Relaxed structures: Im-3m Li(110) on P63/mmc Ti(10-11)

9 cells of Li(110) on 5 of Ti(10-11), with [1-11] along [4-51-3]; the film is strained by +1.5% and −0.6% in the plane and +0.0% along its normal. The learned potential PET-MAD placed the film on the substrate, for up to three pairs of terminations. DFT then relaxed up to 6 Å on each side of the interface, with the rest of the substrate held and the rest of the film rigid, and the same atoms of each slab alone.

The interface (Li45Ti60), relaxed in r2SCAN+rVV10:
105
Lattice="-7.325 -5.2863 0 7.325 -5.2863 0 0 0 38.4" pbc="T T F"
Ti -5.869 -5.401 7.626
Ti -2.938 -5.401 7.626
Ti -0.009 -5.4 7.626
Ti 2.922 -5.401 7.626
Ti 5.852 -5.401 7.626
Ti -1.476 -7.837 8.012
Ti 1.454 -7.837 8.012
Ti -2.941 -2.551 8.012
Ti -0.011 -2.551 8.012
Ti 2.919 -2.551 8.012
Ti 0.001 -9.565 9.653
Ti -4.394 -4.278 9.653
Ti -1.464 -4.278 9.653
Ti 1.466 -4.278 9.653
Ti 4.396 -4.278 9.653
Ti -2.934 -6.689 10.085
Ti -0.004 -6.689 10.085
Ti 2.926 -6.689 10.085
Ti -1.469 -1.403 10.085
Ti 1.461 -1.403 10.085
Ti -1.466 -8.329 11.919
Ti 1.464 -8.329 11.919
Ti -2.931 -3.043 11.919
Ti -0.001 -3.043 11.919
Ti 2.929 -3.043 11.919
Ti -4.395 -5.483 12.288
Ti -1.465 -5.483 12.288
Ti 1.465 -5.483 12.288
Ti 4.395 -5.483 12.288
Ti 0 -0.197 12.288
Ti -2.93 -7.111 14.143
Ti 0 -7.111 14.143
Ti 2.93 -7.111 14.143
Ti -1.465 -1.825 14.143
Ti 1.465 -1.825 14.143
Ti -5.863 -4.265 14.495
Ti -2.935 -4.265 14.509
Ti -0.004 -4.263 14.5
Ti 2.927 -4.262 14.5
Ti 5.855 -4.264 14.51
Ti -4.402 -5.871 16.384
Ti -1.455 -5.864 16.372
Ti 1.47 -5.859 16.372
Ti 4.389 -5.866 16.383
Ti 0.011 -0.574 16.372
Ti -2.953 -8.302 16.739
Ti -0.007 -8.301 16.729
Ti 2.906 -8.306 16.733
Ti -1.477 -3.011 16.73
Ti 1.451 -3.017 16.738
Ti -2.899 -4.723 18.537
Ti 5.858 -4.705 18.533
Ti -5.849 -4.694 18.576
Ti -0.018 -4.688 18.552
Ti 2.974 -4.717 18.581
Ti -1.491 -7.181 18.838
Ti 1.416 -7.143 18.823
Ti -0.032 -1.873 18.827
Ti -4.455 -7.159 18.866
Ti 4.35 -7.189 18.857
Li 0.028 -8.817 21.121
Li 1.609 -4.048 21.132
Li 4.941 -5.394 21.203
Li -4.056 -4.773 21.17
Li -1.534 -3.093 21.195
Li -3.092 -7.854 21.325
Li -0.754 -5.864 21.271
Li 2.542 -7.056 21.415
Li 0.854 -1.07 21.363
Li -4.806 -7.086 23.735
Li -2.385 -5.345 23.743
Li 3.322 -4.741 23.742
Li -5.634 -4.114 23.745
Li 0.072 -3.536 23.746
Li -1.51 -8.273 23.763
Li 0.85 -6.463 23.778
Li -3.136 -2.415 23.755
Li -0.776 -0.61 23.768
Li 0.074 -8.839 26.143
Li -3.182 -7.664 26.143
Li 2.515 -7.076 26.143
Li -0.74 -5.902 26.143
Li 4.957 -5.314 26.143
Li -3.996 -4.727 26.143
Li 1.702 -4.14 26.143
Li -1.554 -2.965 26.143
Li 0.888 -1.203 26.143
Li -1.559 -8.259 28.56
Li -4.814 -7.084 28.56
Li 0.883 -6.497 28.56
Li -2.373 -5.322 28.56
Li 3.325 -4.735 28.56
Li -5.628 -4.148 28.56
Li 0.069 -3.56 28.56
Li -3.187 -2.385 28.56
Li -0.745 -0.623 28.56
Li 0.065 -8.838 30.924
Li -3.191 -7.663 30.924
Li 2.507 -7.076 30.924
Li -0.749 -5.901 30.924
Li 4.948 -5.314 30.924
Li -4.005 -4.726 30.924
Li 1.693 -4.139 30.924
Li -1.563 -2.964 30.924
Li 0.879 -1.202 30.924

The strained slab of Im-3m Li(110) alone (Li45), relaxed in r2SCAN+rVV10:
45
Lattice="-7.325 -5.2863 0 7.325 -5.2863 0 0 0 23.04" pbc="T T F"
Li 0.075 -8.839 6.742
Li -3.18 -7.665 6.742
Li 2.517 -7.077 6.742
Li -0.738 -5.902 6.742
Li 4.959 -5.315 6.742
Li -3.994 -4.728 6.742
Li 1.703 -4.14 6.742
Li -1.552 -2.966 6.742
Li 0.889 -1.204 6.742
Li -1.547 -8.258 9.104
Li -4.802 -7.083 9.104
Li 0.895 -6.495 9.104
Li -2.361 -5.321 9.104
Li 3.337 -4.733 9.104
Li -5.616 -4.146 9.104
Li 0.081 -3.559 9.104
Li -3.175 -2.384 9.104
Li -0.733 -0.622 9.104
Li 0.085 -8.841 11.517
Li -3.171 -7.666 11.517
Li 2.526 -7.079 11.517
Li -0.729 -5.904 11.517
Li 4.968 -5.316 11.517
Li -3.985 -4.729 11.517
Li 1.712 -4.142 11.517
Li -1.543 -2.967 11.517
Li 0.898 -1.205 11.517
Li -1.548 -8.261 13.934
Li -4.804 -7.087 13.934
Li 0.894 -6.499 13.934
Li -2.362 -5.324 13.934
Li 3.335 -4.737 13.934
Li -5.618 -4.15 13.934
Li 0.08 -3.562 13.934
Li -3.176 -2.388 13.934
Li -0.734 -0.626 13.934
Li 0.076 -8.84 16.298
Li -3.18 -7.665 16.298
Li 2.517 -7.078 16.298
Li -0.738 -5.903 16.298
Li 4.959 -5.316 16.298
Li -3.994 -4.729 16.298
Li 1.704 -4.141 16.298
Li -1.552 -2.966 16.298
Li 0.89 -1.204 16.298
